Relaxed point defects in Ti2ON2 (P1)

Each is one defect in a periodic cell, named by the atoms that it adds and removes. Nearby atoms may have rearranged, and its site needn't be the most stable one. Unless it was free, the lattice is the bulk crystal's, which may come from another functional.

O in place of one Ti atom (N32O17Ti31, charge +1, atomic moments summing to 0.7 μB), loosely relaxed in r2SCAN:
80
Lattice="-5.418 3.8463 -6.6824 5.4135 -3.8564 -6.685 -5.44 -7.7077 -0.0018" pbc="T T T"
O -3.182 -4.818 -12.311
O -0.423 -1.511 -12.116
N -4.593 -6.979 -11.69
N -1.942 -6.25 -10.494
N -1.864 0.056 -10.466
O -2.876 -2.398 -10.395
O -0.699 -3.897 -10.319
Ti 0.084 -0.437 -10.344
Ti -2.746 -4.374 -10.243
N -4.71 -4.288 -10.209
N 1.22 -2.083 -10.135
Ti -8.056 -5.85 -10.041
Ti -0.174 -5.703 -9.755
N -4.542 -7.06 -8.959
O -4.657 -1.237 -8.983
Ti -2.596 -0.917 -8.958
O -2.095 -8.88 -8.913
Ti -2.599 -7.033 -8.783
N -6.927 -4.848 -8.715
N 1.242 -4.769 -8.651
Ti -7.846 -3.067 -8.642
Ti 0.392 -3.019 -8.576
O -0.808 -1.351 -8.508
O 0.319 -7.287 -8.399
Ti -4.962 -5.13 -8.385
N -2.883 -4.914 -8.408
N -3.124 0.812 -8.294
N -0.77 -6.541 -8.099
Ti -4.877 -7.997 -7.249
O -8.874 -4.017 -7.173
O -0.749 -3.918 -7.18
Ti -5.031 -1.855 -7.243
O -0.2 -9.661 -7.126
N -6.905 -2.312 -7.126
N 1.275 -2.218 -7.095
Ti -2.225 -9.465 -7.025
Ti -7.678 -5.688 -7.014
Ti 0.593 -5.685 -6.96
O -3.013 -1.891 -7.029
N -4.704 -3.833 -6.869
N -3.046 -7.567 -6.808
N -5.774 -6.289 -6.797
N 2.527 -6.278 -6.751
N 3.437 -3.78 -6.848
Ti -2.73 -3.903 -6.668
N -5.632 -0.092 -6.707
N -0.288 -6.968 -5.674
Ti -8.082 -2.935 -5.564
O -0.414 -0.924 -5.566
N -3.062 0.69 -5.585
Ti 0.093 -2.963 -5.54
Ti -5.306 -5.127 -5.41
Ti 2.922 -4.949 -5.381
Ti 0.223 -8.865 -5.327
O -3.205 -5.313 -5.299
N 1.008 -4.665 -5.266
N -7.182 -4.678 -5.245
Ti -2.274 -1.129 -5.241
N -1.739 -9.074 -5.063
Ti -2.198 -7.168 -5.095
Ti -4.954 0.756 -5.056
N -1.78 -3.132 -5.002
N -4.099 -2.016 -4.507
N -4.424 -3.141 -4.182
Ti 0.452 -6.212 -4.021
O -5.622 -6.299 -3.921
Ti -2.251 1.569 -3.913
N 0.822 -2.363 -3.76
O -3.441 -7.732 -3.558
Ti -2.451 -4.435 -3.595
N -1.39 -6.027 -3.486
Ti 0.058 -0.474 -3.546
N -1.962 -0.432 -3.474
N -1.66 -3.202 -2.27
O -3.31 -5.16 -2.023
Ti 0.294 -2.954 -1.972
Ti -2.196 -1.31 -1.653
N -0.127 -1.084 -1.673
Ti -2.197 -4.184 -0.631
Ti -5.428 -7.614 -0.059

O in place of one Ti atom (N32O17Ti31, charge -1, atomic moments summing to 0.8 μB), loosely relaxed in r2SCAN:
80
Lattice="-5.418 3.8463 -6.6824 5.4135 -3.8564 -6.685 -5.44 -7.7077 -0.0018" pbc="T T T"
O -3.131 -4.799 -12.241
O -0.444 -1.499 -12.083
Ti -5.2 -5.045 -11.934
N -4.58 -6.975 -11.662
Ti -4.982 -2.334 -10.619
N -1.863 0.078 -10.474
N -1.846 -6.261 -10.439
O -2.872 -2.383 -10.377
Ti 0.067 -0.504 -10.357
Ti -2.661 -4.39 -10.23
N -4.683 -4.256 -10.185
O -0.74 -3.875 -10.244
N 1.229 -2.153 -10.153
Ti -8.067 -5.843 -10.016
N -4.522 -7.075 -8.984
O -2.137 -8.925 -8.894
O -4.65 -1.204 -8.931
Ti -2.632 -0.917 -8.94
Ti -2.666 -6.955 -8.735
N 1.182 -4.922 -8.72
N -6.895 -4.825 -8.713
Ti 0.374 -3.108 -8.665
Ti -7.775 -3.025 -8.642
O -0.764 -1.346 -8.577
O 0.118 -7.741 -8.518
N -2.866 -4.986 -8.371
Ti -4.971 -5.115 -8.319
N -3.12 0.848 -8.31
N -0.596 -6.887 -8.054
Ti -7.593 -0.317 -7.291
Ti -4.916 -8.003 -7.25
O -2.877 -1.914 -7.178
O -0.214 -9.676 -7.078
O -8.85 -3.979 -7.147
O -0.723 -4.009 -7.141
N -6.844 -2.26 -7.058
N 1.232 -2.251 -7.111
Ti -2.266 -9.48 -7.035
Ti -7.592 -5.668 -6.995
Ti -4.967 -1.768 -6.988
N -4.667 -3.785 -6.852
N -3.045 -7.589 -6.817
N -5.731 -6.253 -6.809
N 2.44 -6.267 -6.758
Ti 0.591 -5.573 -6.826
N 3.425 -3.793 -6.85
N -5.691 0.12 -6.838
Ti -2.722 -3.888 -6.684
N -0.272 -6.937 -5.702
O -0.469 -0.913 -5.6
N -2.984 0.785 -5.631
Ti -8.049 -2.921 -5.542
Ti 0.043 -2.898 -5.538
O -3.129 -5.353 -5.383
Ti 2.981 -4.952 -5.366
Ti -5.237 -4.978 -5.255
N -7.151 -4.641 -5.221
N 1.013 -4.621 -5.211
Ti -2.428 -1.117 -5.224
Ti -2.199 -7.141 -5.056
N -4.429 -1.338 -5.089
Ti -4.857 0.619 -5.11
N -1.726 -9.049 -5.035
N -1.878 -3.075 -5.005
O -5.627 -6.332 -3.951
Ti -7.664 -6.112 -3.913
N -4.502 -3.681 -3.903
N 0.821 -2.333 -3.809
Ti -2.673 -4.317 -3.604
Ti 0.035 -0.491 -3.564
O -3.45 -7.714 -3.519
N -1.418 -6.036 -3.486
Ti -5.271 -1.976 -3.513
N -1.991 -0.412 -3.476
N -1.709 -3.17 -2.303
Ti 0.255 -2.971 -1.968
O -3.274 -5.168 -1.9
Ti -2.223 -1.319 -1.684
N -0.133 -1.071 -1.687
Ti -5.412 -7.643 -0.038

O in place of one Ti atom (N32O17Ti31, charge -3, atomic moments summing to 0.8 μB), loosely relaxed in r2SCAN:
80
Lattice="-5.418 3.8463 -6.6824 5.4135 -3.8564 -6.685 -5.44 -7.7077 -0.0018" pbc="T T T"
O -3.195 -4.799 -12.31
O -0.458 -1.52 -12.062
Ti -5.193 -5.009 -11.989
N -4.594 -6.991 -11.666
Ti -4.955 -2.358 -10.66
N -2.009 -6.225 -10.476
N -1.882 0.055 -10.458
O -2.881 -2.399 -10.401
Ti 0.086 -0.476 -10.32
Ti -2.719 -4.403 -10.188
N -4.696 -4.31 -10.186
O -0.754 -3.901 -10.163
N 1.233 -2.138 -10.144
Ti -2.619 1.85 -10.008
Ti -0.032 -5.793 -9.91
N -4.496 -7.078 -8.957
O -2.085 -8.916 -8.881
O -4.627 -1.227 -8.897
Ti -2.639 -0.927 -8.925
Ti -2.387 -6.954 -8.671
N -6.911 -4.855 -8.7
N 1.28 -4.739 -8.632
Ti 0.374 -3.063 -8.609
Ti -7.797 -3.037 -8.61
Ti -5.121 0.858 -8.602
O -0.782 -1.34 -8.545
Ti -4.952 -5.178 -8.378
N -2.901 -4.923 -8.352
N -3.12 0.82 -8.275
N -0.604 -6.548 -8.228
Ti -4.87 -8.009 -7.268
Ti -7.604 -0.341 -7.282
O -8.868 -4.008 -7.159
O -0.207 -9.684 -7.093
O -0.729 -3.955 -7.148
N 1.267 -2.22 -7.087
O -2.9 -1.952 -7.133
Ti -2.231 -9.472 -7.016
Ti -7.642 -5.668 -6.998
Ti 0.51 -5.63 -7.006
N -6.857 -2.282 -7.034
Ti -4.974 -1.797 -6.901
N -3.018 -7.579 -6.769
N -5.772 -6.314 -6.818
N 2.438 -6.289 -6.783
N -4.699 -3.841 -6.827
N 3.426 -3.795 -6.827
N -5.693 0.089 -6.792
Ti -0.024 -11.526 -6.697
Ti -2.758 -3.905 -6.66
N -0.291 -6.968 -5.639
O -0.462 -0.941 -5.582
N -2.995 0.739 -5.609
Ti -8.088 -2.934 -5.523
Ti 0.087 -2.921 -5.538
Ti -5.287 -5.149 -5.396
Ti 2.917 -4.982 -5.362
N -7.19 -4.69 -5.252
O -3.218 -5.313 -5.249
N 0.986 -4.65 -5.217
Ti -2.475 -1.154 -5.176
Ti -2.182 -7.177 -5.052
Ti -4.874 0.556 -5.06
N -1.732 -9.079 -5.022
N -1.813 -3.122 -4.997
N -4.447 -1.38 -5.031
O -5.645 -6.381 -3.96
O -5.169 -3.782 -3.905
Ti -2.251 1.565 -3.909
N 0.834 -2.358 -3.774
Ti -2.352 -4.371 -3.583
Ti 0.025 -0.522 -3.568
O -3.452 -7.733 -3.498
N -1.985 -0.449 -3.456
N -1.365 -6.084 -3.433
N -4.04 -3.326 -3.406
N -1.635 -3.194 -2.268
O -3.283 -5.19 -1.905
N -0.127 -1.085 -1.66
Ti -2.208 -1.319 -1.628

N in place of one Ti atom (N33O16Ti31, charge +1), loosely relaxed in r2SCAN:
80
Lattice="-5.418 3.8463 -6.6824 5.4135 -3.8564 -6.685 -5.44 -7.7077 -0.0018" pbc="T T T"
O -3.205 -4.756 -12.291
O -0.463 -1.48 -12.046
Ti -5.048 -5.114 -11.88
N -4.602 -6.948 -11.642
N -1.879 -6.168 -10.499
N -1.882 0.151 -10.49
O -2.875 -2.337 -10.405
Ti 0.069 -0.45 -10.331
N -4.702 -4.252 -10.204
Ti -2.663 -4.328 -10.244
O -0.735 -3.832 -10.203
N 1.245 -2.106 -10.134
Ti -8.108 -5.813 -9.971
O -1.972 -8.917 -8.894
N -4.371 -7.107 -8.905
O -4.644 -1.201 -8.911
Ti -2.669 -0.869 -8.922
Ti -2.398 -6.803 -8.722
N -6.869 -4.83 -8.713
N 1.213 -4.802 -8.705
Ti -7.77 -3.1 -8.715
Ti 0.363 -3.096 -8.658
O -0.765 -1.243 -8.528
Ti -4.928 -5.158 -8.358
N -2.849 -4.911 -8.407
N -0.414 -6.873 -8.326
N -3.149 0.89 -8.316
Ti -4.971 -8.023 -7.31
Ti -7.581 -0.291 -7.277
O -0.164 -9.685 -7.17
O -0.731 -3.958 -7.175
O -2.89 -1.873 -7.163
Ti -2.284 -9.634 -7.074
O -8.853 -4.013 -7.116
N -6.894 -2.224 -7.06
N 1.248 -2.168 -7.103
Ti -7.591 -5.653 -6.964
Ti 0.479 -5.672 -7.037
N -4.698 -3.782 -6.883
Ti -4.981 -1.772 -6.923
N -5.694 -6.276 -6.789
N 2.355 -6.269 -6.782
N 3.423 -3.804 -6.832
N -5.721 0.128 -6.804
N -2.638 -7.455 -6.723
Ti -2.706 -3.877 -6.67
Ti -5.411 3.797 -6.709
N -1.718 -7.66 -5.835
N -0.596 -6.969 -5.719
Ti -8.001 -2.963 -5.601
O -0.449 -0.899 -5.563
N -2.999 0.787 -5.644
Ti 0.029 -2.912 -5.529
O -3.168 -5.235 -5.415
Ti -5.135 -4.977 -5.373
Ti 2.821 -4.999 -5.324
N -1.757 -8.885 -5.198
N 0.891 -4.716 -5.227
N -7.13 -4.641 -5.241
Ti -2.469 -1.111 -5.208
Ti -4.887 0.599 -5.077
N -1.864 -3.061 -4.997
N -4.435 -1.353 -5.047
Ti -2.29 1.573 -3.957
Ti 0.289 -6.135 -3.899
N -4.602 -3.771 -3.795
N 0.788 -2.368 -3.8
O -5.62 -6.202 -3.723
Ti -2.624 -4.348 -3.688
Ti 0.069 -0.524 -3.582
N -1.992 -0.382 -3.468
Ti -5.345 -2.014 -3.358
O -3.57 -7.78 -3.269
N -1.448 -5.891 -3.35
Ti -5.313 -4.801 -2.289
N -1.749 -3.188 -2.291
Ti 0.214 -2.996 -1.964
O -3.479 -5.159 -1.889
Ti -2.234 -1.322 -1.698
N -0.175 -1.109 -1.658

N in place of one Ti atom (N33O16Ti31, charge +3), loosely relaxed in r2SCAN:
80
Lattice="-5.418 3.8463 -6.6824 5.4135 -3.8564 -6.685 -5.44 -7.7077 -0.0018" pbc="T T T"
O -3.175 -4.788 -12.252
O -0.469 -1.469 -12.079
Ti -5.147 -5.024 -11.976
N -4.589 -6.957 -11.66
Ti -4.95 -2.331 -10.611
N -1.848 -6.21 -10.451
O -2.888 -2.39 -10.352
Ti 0.091 -0.496 -10.362
O -0.762 -3.789 -10.296
N 1.295 -2.163 -10.268
N -1.904 0.084 -10.337
Ti -2.721 -4.372 -10.233
N -4.696 -4.267 -10.18
N -4.453 -7.092 -8.972
O -2.069 -8.916 -8.864
O -4.633 -1.214 -8.899
Ti -2.593 -1.016 -8.91
Ti -2.625 -6.901 -8.672
N -6.932 -4.89 -8.745
N 1.159 -4.877 -8.74
Ti 0.441 -3.04 -8.655
Ti -7.815 -3.035 -8.607
O -0.716 -1.385 -8.572
Ti -4.963 -5.123 -8.35
N -2.852 -4.984 -8.361
N -0.26 -7.204 -8.262
N -3.207 0.629 -7.73
Ti -7.643 -0.312 -7.265
Ti -4.872 -8.039 -7.241
O -2.864 -2.018 -7.157
O -0.205 -9.654 -7.082
O -8.852 -3.988 -7.15
O -0.705 -3.997 -7.132
N 1.276 -2.239 -7.103
Ti -2.218 -9.483 -6.976
Ti -7.596 -5.569 -7.005
N -6.871 -2.295 -7.04
Ti -4.995 -1.81 -6.996
N -3.005 -7.563 -6.812
N -5.709 -6.277 -6.808
N 2.424 -6.235 -6.769
Ti 0.551 -5.588 -6.834
N -4.693 -3.829 -6.835
N 3.424 -3.775 -6.85
N -5.788 0.077 -6.816
Ti -2.713 -3.902 -6.667
N -3.147 0.553 -6.299
N -0.292 -6.905 -5.673
O -0.43 -0.94 -5.582
Ti -8.043 -2.937 -5.495
Ti 0.083 -2.915 -5.521
Ti -5.249 -5.156 -5.388
Ti 2.953 -4.945 -5.383
O -3.182 -5.329 -5.288
N -7.183 -4.72 -5.185
N 1.013 -4.637 -5.212
Ti -2.402 -1.199 -5.249
Ti -4.905 0.661 -5.22
Ti -2.188 -7.103 -5.075
N -4.427 -1.368 -5.07
N -1.731 -9.047 -5.05
N -1.86 -3.096 -4.984
O -5.58 -6.317 -3.894
Ti -7.564 -6.016 -3.729
N 0.874 -2.378 -3.734
O -3.435 -7.7 -3.553
Ti -2.475 -4.421 -3.568
N -4.605 -3.768 -3.622
Ti 0.052 -0.49 -3.569
N -2.021 -0.352 -3.552
Ti -2.582 -9.615 -3.463
Ti -5.402 -1.637 -3.527
N -1.394 -6.001 -3.446
N -5.12 -3.69 -2.545
N -1.722 -3.163 -2.29
Ti 0.21 -2.975 -1.957
O -3.299 -5.184 -1.91
Ti -2.25 -1.281 -1.713
N -0.164 -1.064 -1.697
Ti -5.428 -7.637 -0.05

N in place of one Ti atom (N33O16Ti31, charge -1), loosely relaxed in r2SCAN:
80
Lattice="-5.418 3.8463 -6.6824 5.4135 -3.8564 -6.685 -5.44 -7.7077 -0.0018" pbc="T T T"
O -3.154 -4.765 -12.262
O -0.456 -1.493 -12.05
Ti -5.073 -4.946 -11.906
N -4.552 -6.959 -11.705
N -1.91 -6.205 -10.466
N -1.789 0.298 -10.508
O -2.852 -2.314 -10.434
Ti 0.202 -0.453 -10.357
Ti -2.659 -4.353 -10.229
N -4.658 -4.249 -10.175
O -0.733 -3.872 -10.215
N 1.275 -2.13 -10.136
N -4.413 -7.061 -8.968
O -1.973 -8.919 -8.896
O -4.654 -1.222 -8.899
Ti -2.678 -0.843 -8.863
N 1.226 -4.82 -8.703
Ti -2.442 -6.833 -8.636
N -6.785 -4.692 -8.567
Ti -7.791 -3.159 -8.649
Ti 0.358 -3.067 -8.638
O -0.76 -1.285 -8.638
Ti -5.093 0.871 -8.633
N -2.837 -4.934 -8.363
N -0.43 -6.869 -8.302
Ti -4.949 -5.145 -8.312
N -3.147 0.781 -8.19
Ti -4.865 -7.989 -7.288
Ti -7.554 -0.296 -7.282
O -0.197 -9.63 -7.168
O -8.865 -4.003 -7.174
O -0.737 -3.993 -7.168
O -2.87 -1.916 -7.169
Ti -7.602 -5.662 -7.071
N -6.892 -2.223 -7.084
N 1.263 -2.241 -7.132
Ti -2.293 -9.5 -7.033
Ti 0.487 -5.663 -6.993
Ti -4.992 -1.776 -6.929
N -2.978 -7.642 -6.767
N -5.687 -6.28 -6.779
N 2.397 -6.273 -6.783
N -4.673 -3.783 -6.806
N 3.443 -3.798 -6.845
N -5.722 0.109 -6.778
Ti -2.722 -3.864 -6.677
Ti 5.402 -3.864 -6.681
N -0.34 -6.993 -5.632
Ti -8.033 -2.931 -5.562
O -0.47 -0.933 -5.644
N -3.001 0.767 -5.613
Ti 0.01 -2.897 -5.529
O -3.145 -5.381 -5.386
Ti 2.866 -5.06 -5.418
Ti -5.238 -4.978 -5.338
N 0.971 -4.668 -5.26
N -7.151 -4.645 -5.255
Ti -2.461 -1.114 -5.212
Ti -4.877 0.574 -5.068
Ti -2.262 -7.141 -4.984
N -1.926 -3.097 -5.005
N -4.433 -1.377 -5.04
N -1.694 -9.267 -4.928
N 3.202 -2.357 -4.05
Ti 0.389 -6.132 -3.961
Ti -2.27 1.55 -3.977
N -4.585 -3.771 -3.79
N 0.519 -2.432 -3.782
O -5.641 -6.185 -3.718
O -3.496 -7.61 -3.572
Ti -2.627 -4.298 -3.626
Ti 0.114 -0.59 -3.561
N -1.461 -5.96 -3.458
N -1.947 -0.412 -3.485
Ti -5.346 -2.005 -3.339
Ti -5.333 -4.782 -2.262
N -1.746 -3.191 -2.272
O -3.486 -5.148 -1.874
Ti -2.21 -1.294 -1.708
N -0.116 -1.078 -1.665

N in place of one Ti atom (N33O16Ti31, charge -3), loosely relaxed in r2SCAN:
80
Lattice="-5.418 3.8463 -6.6824 5.4135 -3.8564 -6.685 -5.44 -7.7077 -0.0018" pbc="T T T"
O -3.141 -4.759 -12.227
O -0.411 -1.491 -12.083
Ti -5.121 -4.957 -11.887
N -4.555 -6.955 -11.695
N -1.9 -6.216 -10.458
N -1.778 0.245 -10.538
O -2.86 -2.324 -10.441
Ti 0.142 -0.417 -10.362
Ti -2.671 -4.341 -10.245
O -0.729 -3.87 -10.219
N -4.643 -4.233 -10.148
N 1.271 -2.129 -10.126
N -4.396 -7.071 -8.956
O -1.961 -8.921 -8.878
O -4.653 -1.22 -8.894
Ti -2.647 -0.828 -8.901
N 1.227 -4.827 -8.709
Ti -2.438 -6.838 -8.633
N -6.783 -4.699 -8.575
Ti -7.772 -3.157 -8.647
Ti 0.367 -3.056 -8.639
O -0.769 -1.3 -8.622
Ti -5.096 0.867 -8.64
N -2.831 -4.939 -8.355
N -0.416 -6.874 -8.293
Ti -4.94 -5.153 -8.319
N -3.136 0.787 -8.204
Ti -4.844 -7.998 -7.281
Ti -7.562 -0.26 -7.255
O -0.173 -9.628 -7.176
O -8.857 -4.003 -7.169
O -0.739 -3.986 -7.163
O -2.879 -1.915 -7.177
Ti -7.594 -5.669 -7.077
N -6.899 -2.224 -7.073
N 1.252 -2.238 -7.132
Ti 0.528 -5.681 -6.974
Ti -2.259 -9.508 -6.925
N 3.486 -3.807 -6.912
Ti -4.994 -1.765 -6.932
N -2.988 -7.635 -6.751
N -5.691 -6.282 -6.778
N 2.403 -6.243 -6.76
N -4.676 -3.785 -6.805
N -5.723 0.107 -6.77
Ti -2.724 -3.866 -6.674
Ti -5.401 3.821 -6.692
N -0.33 -7.002 -5.628
Ti -8.032 -2.917 -5.554
O -0.471 -0.925 -5.641
N -3.002 0.773 -5.61
Ti 0.01 -2.89 -5.548
O -3.136 -5.38 -5.379
Ti -5.245 -4.979 -5.335
Ti 2.85 -4.841 -5.349
N 0.928 -4.666 -5.24
N -7.149 -4.644 -5.25
Ti -2.466 -1.112 -5.21
Ti -4.88 0.59 -5.059
Ti -2.248 -7.172 -4.982
N -1.936 -3.089 -5.004
N -4.431 -1.376 -5.041
N -1.652 -9.251 -4.919
N 3.021 -2.522 -4.413
Ti 0.402 -6.133 -3.954
Ti -2.281 1.552 -3.952
N -4.582 -3.772 -3.79
N 0.457 -2.442 -3.767
O -5.638 -6.191 -3.721
O -3.493 -7.632 -3.571
Ti -2.627 -4.306 -3.623
Ti 0.106 -0.596 -3.559
N -1.953 -0.409 -3.483
N -1.456 -5.964 -3.447
Ti -5.345 -2.006 -3.331
Ti -5.345 -4.78 -2.252
N -1.752 -3.198 -2.263
O -3.482 -5.147 -1.87
Ti -2.22 -1.308 -1.688
N -0.091 -1.087 -1.675

N in place of one Ti atom (N33O16Ti31, charge +4, atomic moments summing to 0.7 μB), loosely relaxed in r2SCAN:
80
Lattice="-5.418 3.8463 -6.6824 5.4135 -3.8564 -6.685 -5.44 -7.7077 -0.0018" pbc="T T T"
O -3.172 -4.785 -12.254
O -0.479 -1.471 -12.072
Ti -5.147 -5.027 -11.979
N -4.589 -6.957 -11.658
Ti -4.963 -2.334 -10.619
N -1.85 -6.211 -10.442
O -2.875 -2.398 -10.351
Ti 0.095 -0.492 -10.363
O -0.757 -3.796 -10.33
N 1.292 -2.173 -10.284
N -1.912 0.083 -10.318
Ti -2.721 -4.392 -10.233
N -4.69 -4.265 -10.18
N -4.459 -7.093 -8.971
Ti -2.593 -1.081 -8.96
O -2.078 -8.917 -8.862
O -4.622 -1.198 -8.899
N -6.924 -4.868 -8.754
Ti -2.629 -6.907 -8.668
N 1.15 -4.883 -8.743
Ti -7.817 -3.033 -8.609
Ti 0.443 -3.042 -8.646
O -0.713 -1.401 -8.584
Ti -4.957 -5.123 -8.353
N -2.848 -4.982 -8.36
N -0.267 -7.21 -8.261
N -3.149 0.645 -7.67
Ti -7.644 -0.313 -7.256
Ti -4.878 -8.035 -7.239
O -0.207 -9.658 -7.079
O -8.853 -3.972 -7.15
O -0.705 -3.995 -7.129
N 1.274 -2.24 -7.096
O -2.858 -2 -7.149
Ti -2.215 -9.483 -6.975
Ti -7.554 -5.497 -6.994
N -6.868 -2.286 -7.039
Ti -4.997 -1.812 -6.994
N 3.421 -3.773 -6.858
N -3.011 -7.563 -6.81
N -5.712 -6.27 -6.803
N 2.423 -6.232 -6.773
Ti 0.543 -5.591 -6.835
N -4.687 -3.823 -6.838
N -5.77 0.095 -6.827
Ti -2.717 -3.905 -6.68
N -3.134 0.613 -6.342
N -0.295 -6.907 -5.675
O -0.45 -0.94 -5.593
Ti -8.043 -2.926 -5.488
Ti 0.101 -2.916 -5.525
Ti -5.244 -5.153 -5.377
Ti 2.953 -4.941 -5.398
O -3.179 -5.323 -5.292
N -7.17 -4.699 -5.17
N 1.01 -4.642 -5.212
Ti -2.384 -1.266 -5.232
Ti -4.949 0.635 -5.173
N -1.73 -9.049 -5.05
Ti -2.189 -7.104 -5.08
N -4.422 -1.36 -5.07
N -1.871 -3.097 -4.967
O -5.581 -6.321 -3.896
Ti -7.559 -6.018 -3.725
N 0.877 -2.37 -3.746
Ti -2.493 -4.44 -3.57
N -4.612 -3.778 -3.619
Ti 0.054 -0.493 -3.563
N -2.018 -0.357 -3.551
Ti -2.584 -9.606 -3.469
O -3.435 -7.694 -3.548
Ti -5.394 -1.66 -3.524
N -1.396 -5.999 -3.445
N -5.127 -3.703 -2.541
N -1.725 -3.162 -2.302
Ti 0.142 -2.994 -1.982
O -3.296 -5.17 -1.903
Ti -2.254 -1.265 -1.715
N -0.162 -1.077 -1.69
Ti -5.426 -7.643 -0.047

N in place of one Ti atom (N33O16Ti31, charge -2, atomic moments summing to 0.8 μB), loosely relaxed in r2SCAN:
80
Lattice="-5.418 3.8463 -6.6824 5.4135 -3.8564 -6.685 -5.44 -7.7077 -0.0018" pbc="T T T"
O -3.141 -4.763 -12.23
O -0.437 -1.479 -12.064
Ti -5.099 -4.946 -11.889
N -4.553 -6.95 -11.7
N -1.901 -6.21 -10.456
N -1.778 0.266 -10.526
O -2.861 -2.324 -10.441
Ti 0.172 -0.412 -10.35
Ti -2.664 -4.341 -10.236
N -4.648 -4.234 -10.153
O -0.73 -3.866 -10.213
N 1.273 -2.123 -10.126
N -4.403 -7.062 -8.957
O -1.969 -8.92 -8.875
O -4.653 -1.221 -8.892
Ti -2.652 -0.832 -8.89
N 1.224 -4.826 -8.705
Ti -2.437 -6.824 -8.632
N -6.786 -4.701 -8.572
Ti -7.777 -3.159 -8.644
Ti 0.365 -3.061 -8.647
O -0.766 -1.292 -8.625
Ti -5.091 0.869 -8.639
N -2.832 -4.932 -8.356
N -0.422 -6.872 -8.291
Ti -4.946 -5.147 -8.313
N -3.136 0.784 -8.2
Ti -4.861 -7.991 -7.279
Ti -7.555 -0.27 -7.258
O -0.187 -9.627 -7.163
O -8.858 -4.002 -7.166
O -0.734 -3.99 -7.16
O -2.877 -1.917 -7.178
Ti -7.598 -5.665 -7.071
N -6.895 -2.221 -7.074
N 1.252 -2.237 -7.132
Ti -2.288 -9.494 -6.987
Ti 0.508 -5.674 -6.98
N 3.472 -3.811 -6.911
Ti -4.992 -1.769 -6.932
N -2.992 -7.634 -6.757
N -5.69 -6.278 -6.773
N 2.4 -6.252 -6.759
N -4.673 -3.784 -6.8
N -5.72 0.113 -6.768
Ti -2.72 -3.866 -6.671
Ti -5.415 3.825 -6.689
N -0.336 -6.996 -5.623
Ti -8.032 -2.925 -5.554
O -0.47 -0.927 -5.641
N -3.003 0.774 -5.609
Ti 0.009 -2.891 -5.536
O -3.135 -5.383 -5.378
Ti 2.841 -4.92 -5.377
Ti -5.242 -4.978 -5.331
N 0.938 -4.665 -5.241
N -7.148 -4.645 -5.247
Ti -2.465 -1.111 -5.21
Ti -4.882 0.587 -5.064
Ti -2.255 -7.165 -4.984
N -1.929 -3.092 -5.003
N -4.432 -1.373 -5.039
N -1.652 -9.256 -4.92
N 3.075 -2.562 -4.467
Ti -2.277 1.552 -3.96
Ti 0.393 -6.135 -3.946
N -4.58 -3.773 -3.784
N 0.491 -2.435 -3.768
O -5.639 -6.186 -3.71
O -3.492 -7.63 -3.571
Ti -2.623 -4.305 -3.62
Ti 0.112 -0.594 -3.556
N -1.95 -0.409 -3.485
N -1.461 -5.964 -3.443
Ti -5.342 -2.008 -3.334
Ti -5.335 -4.782 -2.251
N -1.749 -3.202 -2.262
O -3.486 -5.15 -1.864
Ti -2.217 -1.302 -1.697
N -0.095 -1.084 -1.672

Ti in place of one O atom (N32O15Ti33, charge +2), loosely relaxed in r2SCAN:
80
Lattice="-5.418 3.8463 -6.6824 5.4135 -3.8564 -6.685 -5.44 -7.7077 -0.0018" pbc="T T T"
O -3.192 -4.78 -12.275
O -0.406 -1.527 -12.15
Ti -5.163 -4.985 -11.913
N -4.59 -6.942 -11.743
N -1.89 -6.226 -10.508
O -2.888 -2.418 -10.497
Ti 0.209 -0.503 -10.542
N -1.765 0.029 -10.428
Ti -2.656 -4.415 -10.287
N -4.685 -4.276 -10.175
O -0.746 -3.882 -10.202
N 1.213 -2.156 -10.086
Ti -2.717 -1.076 -9.079
O -1.967 -8.935 -8.89
N -4.513 -7.13 -8.928
N -6.918 -4.937 -8.767
Ti -2.527 -6.912 -8.693
N 1.237 -4.826 -8.698
Ti -7.762 -3.212 -8.693
O -4.617 -1.427 -8.741
Ti 0.348 -3.155 -8.618
Ti -1.095 0.745 -8.592
Ti -5.099 0.813 -8.599
N -2.819 -4.984 -8.407
N -0.431 -6.877 -8.312
Ti -4.839 -5.03 -8.343
N -3.145 0.779 -8.321
O -1.12 -1.378 -8.158
O -0.187 -9.638 -7.182
O -8.88 -3.987 -7.182
Ti -4.782 -8.036 -7.064
O -0.716 -4.078 -7.145
N -6.943 -2.292 -7.075
N 1.225 -2.244 -7.075
Ti -2.265 -9.522 -6.955
Ti 0.524 -5.705 -6.993
N 3.431 -3.796 -6.853
Ti -5.164 -1.843 -6.89
N -2.95 -7.583 -6.803
N 2.419 -6.276 -6.78
N -5.796 -6.216 -6.798
Ti -7.778 -5.597 -6.837
N -4.493 -3.743 -6.806
N -5.756 0.084 -6.796
Ti -2.639 -4.217 -6.564
N -0.306 -6.963 -5.64
Ti 0.015 -2.941 -5.561
N -3.009 0.748 -5.595
Ti -8.076 -2.903 -5.541
O -0.445 -0.887 -5.494
Ti -5.296 -5.011 -5.357
Ti 2.905 -4.955 -5.357
O -3.2 -5.462 -5.304
N 0.974 -4.653 -5.216
N -7.213 -4.636 -5.156
N -1.743 -9.124 -5.064
Ti -2.155 -7.191 -5.064
N -1.962 -3.069 -5.126
N -4.411 -1.398 -5.073
Ti -2.448 -1.088 -5.084
Ti -4.915 0.524 -5.074
Ti 0.374 -6.16 -3.968
Ti -2.316 1.589 -3.896
N -4.579 -3.79 -3.784
N 0.717 -2.404 -3.786
O -5.635 -6.23 -3.744
Ti -2.658 -4.313 -3.582
O -3.495 -7.742 -3.537
Ti 2.643 -1.966 -3.473
Ti 0.027 -0.532 -3.533
N -1.458 -6.004 -3.441
N -1.997 -0.397 -3.427
Ti -5.355 -2.053 -3.34
Ti -5.348 -4.764 -2.253
N -1.741 -3.218 -2.311
O -3.468 -5.189 -1.9
N -0.146 -1.127 -1.668
Ti -2.226 -1.337 -1.647
Ti -2.202 -4.134 -0.611
Ti -0.015 -0.002 -0.068
